Relaxed structures from a DFT study of the In vacancy at the perfect screw dislocation in InP (F-43m)

They can include metastable forms and reference structures, such as a clean host or a free molecule. Learned potentials proposed many of the starting structures, and made any amorphous part.

The defect in the dipole's cell (In287P288, charge -1), relaxed in r2SCAN:
575
Lattice="22.1075 -20.4519 2.0873 21.4886 20.4519 -2.0897 0 0 16.707" pbc="T T T"
In 31.32 10.634 -1.027
P 14.395 9.723 -0.781
P 28.896 9.837 -0.805
In 14.39 7.168 -0.692
P 26.49 6.427 -0.605
P 21.649 9.802 -0.565
In 16.803 10.594 -0.626
In 24.06 10.672 -0.614
P 16.798 13.149 -0.591
In 26.462 14.099 -0.642
P 19.252 6.374 -0.533
In 21.661 7.244 -0.516
P 24.05 13.231 -0.541
In 19.203 14.022 -0.505
In 19.285 3.821 -0.369
P 19.179 16.575 -0.341
In 21.577 17.458 -0.324
In 17.103 0.404 -0.032
In 42.354 0.414 0.034
In 24.215 0.456 0.008
P 21.492 20.004 -0.024
P 14.771 -0.535 0.056
In 6.02 0.494 0.109
P 26.768 -3.779 0.437
In 14.697 -3.077 0.419
P 5.916 3.034 0.42
In 37.393 3.742 0.442
In 29.202 -2.934 0.571
P 34.986 2.841 0.617
P 12.345 -4.051 0.742
In 8.324 3.85 0.684
In 12.282 -6.57 0.821
P 8.327 6.416 0.791
P 31.618 -7.202 0.886
In 32.553 7.207 0.922
In 31.636 -9.77 0.997
P 10.745 9.782 1.031
P 32.549 9.775 1.022
In 10.744 7.217 1.141
P 9.835 -7.256 1.181
P 30.123 6.45 1.224
In 34.002 -6.317 1.266
In 13.166 10.603 1.26
In 27.696 10.685 1.32
P 33.92 -3.719 1.41
P 13.231 2.888 1.389
In 30.155 3.907 1.428
P 15.615 6.337 1.432
P 27.695 13.252 1.411
P 11.151 -0.618 1.528
In 18.026 7.201 1.539
In 25.286 7.275 1.495
P 18.017 9.759 1.476
P 25.278 9.835 1.462
In 20.426 10.63 1.525
In 15.57 14.016 1.478
P 4.943 -3.792 1.642
In 7.34 -2.882 1.565
P 27.742 3.018 1.646
In 15.629 3.778 1.595
P 22.875 6.403 1.578
P 20.414 13.187 1.581
In 22.821 14.059 1.568
In 36.378 -3.015 1.652
P 20.498 2.964 1.749
In 22.903 3.845 1.743
P 22.788 16.613 1.745
P 36.188 -0.477 2.024
In 13.46 0.38 2.013
P 18.203 -0.468 2.124
P 25.458 -0.389 2.106
In 20.598 0.419 2.078
In 38.633 0.381 2.112
In 2.381 0.452 2.083
P 7.238 -0.36 2.174
In 27.892 0.491 2.226
P 20.801 -17.488 2.406
In 23.201 -16.602 2.415
P 23.111 -3.828 2.403
In 18.282 -3.018 2.395
P 15.882 -3.897 2.533
In 25.515 -2.928 2.479
P 38.629 2.923 2.501
In 4.715 3.876 2.525
P 23.179 -14.047 2.568
In 18.32 -13.265 2.606
In 25.586 -13.174 2.65
In 20.731 -9.824 2.619
P 20.728 -7.265 2.566
In 23.136 -6.382 2.579
P 15.911 -14.143 2.706
P 18.323 -10.703 2.67
P 25.588 -10.614 2.679
P 28.005 -7.173 2.737
In 15.889 -6.454 2.67
In 11.036 -3.026 2.703
In 27.996 -9.73 2.824
P 30.449 -3.721 2.768
P 9.552 3.123 2.844
In 33.625 3.702 2.846
In 13.481 -9.868 2.886
P 13.486 -7.31 2.923
In 30.42 -6.286 2.933
P 33.769 6.293 2.943
In 9.484 0.586 3.093
P 31.357 2.623 3.201
In 31.329 10.649 3.151
P 35.274 -7.293 3.31
In 8.625 -6.342 3.316
P 11.982 6.348 3.281
In 11.988 3.776 3.401
In 28.927 7.251 3.369
P 14.377 9.765 3.393
P 28.91 9.82 3.38
P 8.661 -3.765 3.516
In 14.391 7.202 3.485
In 16.793 10.61 3.546
In 26.458 14.088 3.529
In 32.775 -2.781 3.63
P 19.242 6.355 3.644
P 26.5 6.431 3.57
P 21.644 9.791 3.611
In 24.054 10.662 3.564
P 16.783 13.168 3.577
P 24.047 13.221 3.634
P 37.658 -3.883 3.703
P 16.854 2.917 3.731
In 26.525 3.871 3.727
In 21.652 7.232 3.66
In 19.192 14.034 3.672
In 3.701 -2.956 3.777
In 40.058 -3.016 3.839
P 24.117 2.996 3.841
In 19.265 3.797 3.809
P 19.161 16.59 3.834
In 21.562 17.47 3.856
P 39.986 -0.467 4.109
In 16.899 0.379 4.149
In 24.21 0.445 4.149
P 3.535 -0.42 4.161
P 21.82 -0.444 4.171
P 29.295 -0.269 4.222
In 42.377 0.417 4.16
In 5.906 0.452 4.25
P 21.461 20.017 4.158
P 14.458 -0.491 4.259
In 35.051 0.344 4.281
P 24.423 -17.454 4.482
In 19.551 -16.658 4.513
P 19.496 -3.877 4.491
In 21.896 -2.99 4.471
P 26.731 -3.796 4.604
In 14.631 -3.038 4.595
P 5.942 3.015 4.598
In 37.387 3.768 4.638
P 19.543 -14.098 4.678
P 26.8 -14.021 4.743
In 21.95 -13.218 4.661
P 21.948 -10.659 4.709
P 17.11 -7.311 4.742
P 24.352 -7.227 4.686
In 19.514 -6.432 4.651
In 29.09 -2.765 4.682
In 14.686 -13.311 4.835
In 17.106 -9.869 4.773
In 24.358 -9.783 4.753
In 26.763 -6.343 4.79
P 35 2.895 4.824
In 29.207 -13.166 4.932
P 14.704 -10.749 4.926
P 29.206 -10.612 4.928
P 12.191 -3.785 4.892
P 32.663 -0.394 4.853
In 8.325 3.963 4.906
In 12.226 -6.381 4.991
P 8.314 6.496 4.981
P 31.628 -7.24 5.054
In 32.522 7.167 5.067
In 31.626 -9.795 5.165
P 32.538 9.744 5.191
P 10.748 9.794 5.21
In 30.211 3.616 5.305
In 10.752 7.232 5.316
P 9.829 -7.23 5.363
In 34.068 -6.522 5.404
P 30.142 6.261 5.372
P 34.128 -4.009 5.476
In 13.167 10.605 5.474
In 27.686 10.679 5.484
P 13.212 2.825 5.599
P 15.605 6.315 5.6
P 18.012 9.755 5.643
P 25.272 9.824 5.639
P 27.676 13.239 5.589
In 7.362 -2.929 5.716
In 18.016 7.194 5.712
In 25.282 7.262 5.664
In 20.423 10.63 5.697
P 20.416 13.19 5.749
In 15.573 13.996 5.671
In 22.825 14.066 5.739
P 4.95 -3.808 5.812
In 36.474 -3.055 5.824
P 27.742 2.992 5.795
In 15.614 3.749 5.779
P 22.871 6.399 5.753
P 20.497 2.962 5.922
In 22.903 3.841 5.91
P 22.8 16.623 5.91
In 9.46 0.548 6.046
In 27.792 0.424 6.091
P 18.202 -0.482 6.219
P 36.542 -0.517 6.155
In 20.591 0.413 6.212
P 7.12 -0.421 6.302
P 25.382 -0.414 6.279
In 38.871 0.405 6.259
In 2.366 0.452 6.293
In 13.355 0.341 6.444
P 20.796 -17.49 6.57
In 23.196 -16.609 6.582
P 23.101 -3.838 6.593
In 18.265 -3.028 6.552
In 25.505 -2.947 6.646
P 23.178 -14.053 6.74
P 15.868 -3.916 6.664
P 38.675 2.932 6.664
In 4.711 3.874 6.675
In 18.322 -13.255 6.785
In 25.584 -13.178 6.826
In 20.731 -9.823 6.799
P 20.724 -7.266 6.75
In 15.881 -6.473 6.828
In 23.132 -6.39 6.758
P 15.918 -14.122 6.901
P 18.323 -10.695 6.854
P 25.579 -10.623 6.853
P 27.984 -7.209 6.905
P 30.405 -3.796 6.856
In 13.466 -9.887 7.017
In 27.991 -9.763 6.995
P 13.47 -7.324 7.018
P 9.541 2.984 6.974
In 33.729 3.746 7.002
In 30.396 -6.341 7.085
In 11.039 -3.134 7.134
P 33.004 -0.672 7.051
P 33.757 6.325 7.122
In 31.315 10.621 7.316
In 8.603 -6.364 7.505
In 32.838 -3.172 7.484
P 31.328 2.94 7.531
P 11.967 6.339 7.453
In 28.923 7.216 7.45
P 28.902 9.788 7.525
P 35.268 -7.293 7.558
P 11.149 -0.617 7.618
In 11.939 3.773 7.553
P 14.394 9.722 7.567
P 8.61 -3.803 7.73
P 26.501 6.408 7.736
In 14.39 7.166 7.66
In 16.801 10.591 7.726
In 24.056 10.672 7.736
In 26.459 14.101 7.707
P 19.249 6.374 7.819
In 21.659 7.244 7.833
P 21.644 9.803 7.787
P 16.798 13.147 7.758
P 24.046 13.232 7.812
In 19.202 14.023 7.848
P 37.67 -3.905 7.92
In 3.715 -2.941 7.944
P 16.884 2.932 7.912
In 26.54 3.845 7.876
In 40.062 -3.021 8.035
P 24.119 2.998 8.014
In 19.282 3.82 7.983
P 19.182 16.577 8.011
In 21.58 17.461 8.03
In 35.17 0.321 8.165
P 3.619 -0.401 8.338
P 28.9 -0.426 8.312
In 17.103 0.403 8.319
In 24.165 0.452 8.32
P 21.493 20.008 8.327
P 14.771 -0.537 8.409
P 39.993 -0.476 8.355
P 21.768 -0.438 8.352
In 42.374 0.418 8.372
In 6.019 0.494 8.463
In 31.26 0.515 8.487
In 21.873 -2.985 8.645
P 24.416 -17.45 8.657
In 19.58 -16.635 8.69
P 19.47 -3.869 8.666
In 21.963 -13.212 8.835
In 19.5 -6.425 8.827
P 26.749 -3.805 8.778
In 14.696 -3.08 8.772
P 5.915 3.034 8.773
In 37.403 3.745 8.792
P 19.558 -14.083 8.852
P 26.802 -14.021 8.921
P 21.955 -10.656 8.885
In 24.364 -9.783 8.931
P 17.092 -7.296 8.922
P 24.356 -7.229 8.863
In 29.168 -2.921 8.871
In 14.678 -13.273 9.011
In 17.096 -9.858 8.951
In 26.766 -6.354 8.962
P 35.01 2.821 8.97
In 8.324 3.847 9.038
In 29.204 -13.147 9.143
P 14.681 -10.705 9.104
P 29.21 -10.594 9.118
P 12.344 -4.056 9.094
P 8.326 6.414 9.145
P 31.627 -7.219 9.23
In 12.279 -6.576 9.171
In 31.636 -9.784 9.348
In 32.552 7.218 9.251
P 10.746 9.775 9.387
P 32.547 9.783 9.374
P 9.833 -7.267 9.532
In 10.744 7.211 9.496
In 34.032 -6.395 9.609
In 30.134 3.935 9.597
P 30.116 6.474 9.564
In 13.172 10.579 9.622
In 27.698 10.677 9.639
P 34.009 -3.813 9.714
P 13.23 2.888 9.743
P 15.613 6.339 9.786
In 25.29 7.269 9.824
P 18.015 9.76 9.831
P 25.28 9.83 9.807
P 27.696 13.246 9.751
In 15.58 13.994 9.837
In 7.338 -2.883 9.917
P 11.152 -0.619 9.881
In 15.628 3.779 9.949
P 22.877 6.404 9.927
In 18.025 7.201 9.892
In 20.425 10.631 9.879
P 20.411 13.188 9.936
In 22.819 14.06 9.921
P 4.939 -3.79 9.995
In 36.441 -3.045 9.999
P 27.748 3.011 9.981
P 20.498 2.965 10.102
In 22.903 3.847 10.083
P 22.785 16.614 10.102
P 36.301 -0.498 10.329
In 13.461 0.379 10.366
In 20.589 0.421 10.435
In 38.722 0.385 10.437
In 2.382 0.454 10.437
In 27.736 0.453 10.377
P 18.198 -0.468 10.48
P 7.235 -0.36 10.529
P 25.353 -0.415 10.45
P 20.808 -17.485 10.75
In 23.207 -16.6 10.765
P 23.1 -3.837 10.757
In 18.28 -3.018 10.75
In 25.505 -2.952 10.812
P 38.661 2.925 10.84
P 23.181 -14.045 10.919
P 20.723 -7.267 10.919
In 23.131 -6.39 10.93
P 15.88 -3.896 10.887
In 4.716 3.876 10.879
In 18.323 -13.263 10.957
In 25.587 -13.175 11.003
P 18.323 -10.702 11.022
P 25.587 -10.615 11.032
In 20.731 -9.826 10.971
In 15.888 -6.453 11.023
P 15.915 -14.139 11.058
P 28.001 -7.18 11.087
P 30.457 -3.756 11.084
In 11.035 -3.027 11.054
In 33.784 3.773 11.144
In 13.48 -9.864 11.236
In 27.995 -9.737 11.177
P 9.552 3.121 11.198
P 13.485 -7.307 11.276
In 30.423 -6.327 11.276
P 33.784 6.342 11.29
In 9.483 0.584 11.446
In 31.304 0.576 11.412
In 31.33 10.665 11.497
P 11.981 6.346 11.637
P 35.284 -7.319 11.68
In 8.624 -6.342 11.663
P 31.349 3.12 11.682
In 28.898 7.303 11.68
P 28.904 9.858 11.72
In 11.987 3.774 11.756
In 14.392 7.199 11.845
P 14.377 9.762 11.761
P 8.661 -3.766 11.867
In 32.841 -3.047 11.877
P 26.495 6.438 11.916
In 16.794 10.605 11.906
In 24.058 10.66 11.911
P 16.783 13.163 11.944
In 26.461 14.083 11.875
In 26.518 3.88 12.044
P 19.244 6.357 11.997
In 21.654 7.233 12.01
P 21.646 9.792 11.963
P 24.049 13.219 11.985
In 19.192 14.032 12.031
P 37.679 -3.903 12.068
In 3.698 -2.955 12.132
P 16.856 2.919 12.086
In 40.076 -3.021 12.199
P 24.117 3.006 12.192
In 19.267 3.799 12.164
P 19.157 16.588 12.203
In 21.559 17.469 12.217
P 40.003 -0.471 12.473
P 3.53 -0.42 12.519
P 21.81 -0.442 12.534
P 29.075 -0.33 12.485
In 16.9 0.382 12.508
In 35.303 0.382 12.549
In 42.392 0.418 12.521
In 24.187 0.461 12.514
P 21.455 20.016 12.527
P 14.459 -0.488 12.614
In 5.903 0.453 12.605
P 24.424 -17.452 12.835
P 19.499 -3.872 12.847
In 21.9 -2.989 12.828
In 19.577 -16.648 12.862
In 14.633 -3.034 12.949
P 19.553 -14.09 13.029
In 21.959 -13.21 13.014
P 24.359 -7.216 13.038
In 19.519 -6.426 13.005
P 26.746 -3.779 12.951
In 29.144 -2.863 13.035
P 32.995 -0.623 12.977
P 5.941 3.016 12.953
In 37.45 3.782 12.981
P 26.8 -14.02 13.098
P 21.954 -10.651 13.062
In 17.117 -9.859 13.125
In 24.364 -9.775 13.106
P 17.115 -7.302 13.096
In 26.771 -6.338 13.141
P 35.054 2.891 13.145
In 14.711 -13.284 13.181
P 12.192 -3.779 13.246
In 29.207 -13.167 13.287
P 14.713 -10.728 13.279
P 29.205 -10.613 13.284
In 12.228 -6.374 13.342
In 8.324 3.963 13.26
P 8.314 6.496 13.336
P 31.63 -7.247 13.411
In 32.553 7.219 13.423
In 31.626 -9.805 13.521
P 32.547 9.784 13.543
P 10.746 9.796 13.569
P 9.831 -7.218 13.714
P 30.116 6.475 13.748
In 10.752 7.233 13.672
In 34.078 -6.565 13.779
In 30.096 3.931 13.78
In 13.164 10.609 13.841
In 27.683 10.69 13.84
P 34.134 -4.046 13.864
P 27.677 13.248 13.942
P 13.213 2.827 13.954
P 15.608 6.314 13.957
In 25.281 7.267 14.017
P 18.017 9.754 14
P 25.273 9.827 13.991
In 15.567 13.997 14.035
In 7.363 -2.93 14.067
In 15.615 3.749 14.135
P 22.872 6.402 14.107
In 18.019 7.193 14.067
In 20.427 10.628 14.051
P 20.421 13.187 14.105
In 22.83 14.063 14.092
P 4.952 -3.811 14.163
In 36.49 -3.084 14.181
P 27.717 3.053 14.161
P 20.501 2.964 14.277
In 22.904 3.847 14.268
P 22.803 16.62 14.266
In 9.459 0.548 14.399
P 36.562 -0.538 14.537
In 27.769 0.51 14.509
P 18.208 -0.477 14.578
P 25.401 -0.403 14.629
In 20.598 0.418 14.583
In 38.898 0.398 14.631
P 7.119 -0.421 14.655
In 2.362 0.451 14.654
In 13.354 0.343 14.799
P 20.805 -17.488 14.926
In 23.203 -16.606 14.937
P 23.121 -3.824 14.947
In 18.27 -3.022 14.908
P 15.873 -3.908 15.018
In 25.53 -2.945 15.011
P 38.684 2.927 15.025
In 4.71 3.876 15.03
P 23.181 -14.049 15.095
In 18.338 -13.246 15.138
P 20.734 -7.257 15.104
In 23.143 -6.379 15.114
P 15.931 -14.112 15.249
In 25.587 -13.174 15.181
P 18.332 -10.687 15.208
P 25.58 -10.617 15.208
In 20.74 -9.815 15.153
In 15.889 -6.463 15.182
P 30.398 -3.793 15.225
P 33 -0.634 15.22
P 27.983 -7.199 15.261
P 9.541 2.984 15.328
In 33.807 3.784 15.314
In 13.48 -9.864 15.371
In 27.992 -9.757 15.351
P 13.476 -7.305 15.372
In 30.399 -6.354 15.444
In 11.04 -3.131 15.488
P 33.77 6.351 15.469
In 32.82 -3.15 15.833
P 11.967 6.34 15.807
P 35.257 -7.285 15.947
In 8.604 -6.359 15.859
P 31.342 3.166 15.861
In 11.939 3.774 15.907
In 28.894 7.281 15.879
P 11.149 -0.615 15.973
In 31.016 0.709 15.998
P 8.611 -3.799 16.083
P 37.647 -3.903 16.3
In 3.718 -2.945 16.297
P 16.886 2.932 16.266
In 26.521 3.871 16.279
In 40.045 -3.02 16.401
P 24.115 2.999 16.373
In 35.19 0.384 16.508
P 39.967 -0.478 16.747
P 3.621 -0.404 16.693
P 21.804 -0.429 16.71
P 28.922 -0.395 16.724
P 24.415 -17.45 17.015
In 19.59 -16.634 17.047
P 19.481 -3.862 17.018
In 21.885 -2.977 17.003
P 19.561 -14.081 17.208
In 21.966 -13.207 17.191
P 21.96 -10.65 17.24
P 24.366 -7.217 17.219
In 19.508 -6.419 17.182
P 26.803 -14.018 17.275
In 17.105 -9.851 17.305
In 24.369 -9.774 17.288
P 17.099 -7.29 17.275
In 26.776 -6.337 17.326
In 14.697 -13.258 17.364
In 29.205 -13.142 17.497
P 14.688 -10.693 17.456
P 29.211 -10.588 17.472
